Relaxed crystal structures

Ti3Te4 (P63/m), relaxed in r2SCAN:
{"group": "P6_3/m", "cell": {"a": 10.63, "c": 3.919}, "sites": [["Ti", "6h", 0.4915, 0.1238, 0.25], ["Te", "2c", "1/3", "2/3", 0.25], ["Te", "6h", 0.3442, 0.2949, 0.25]]}
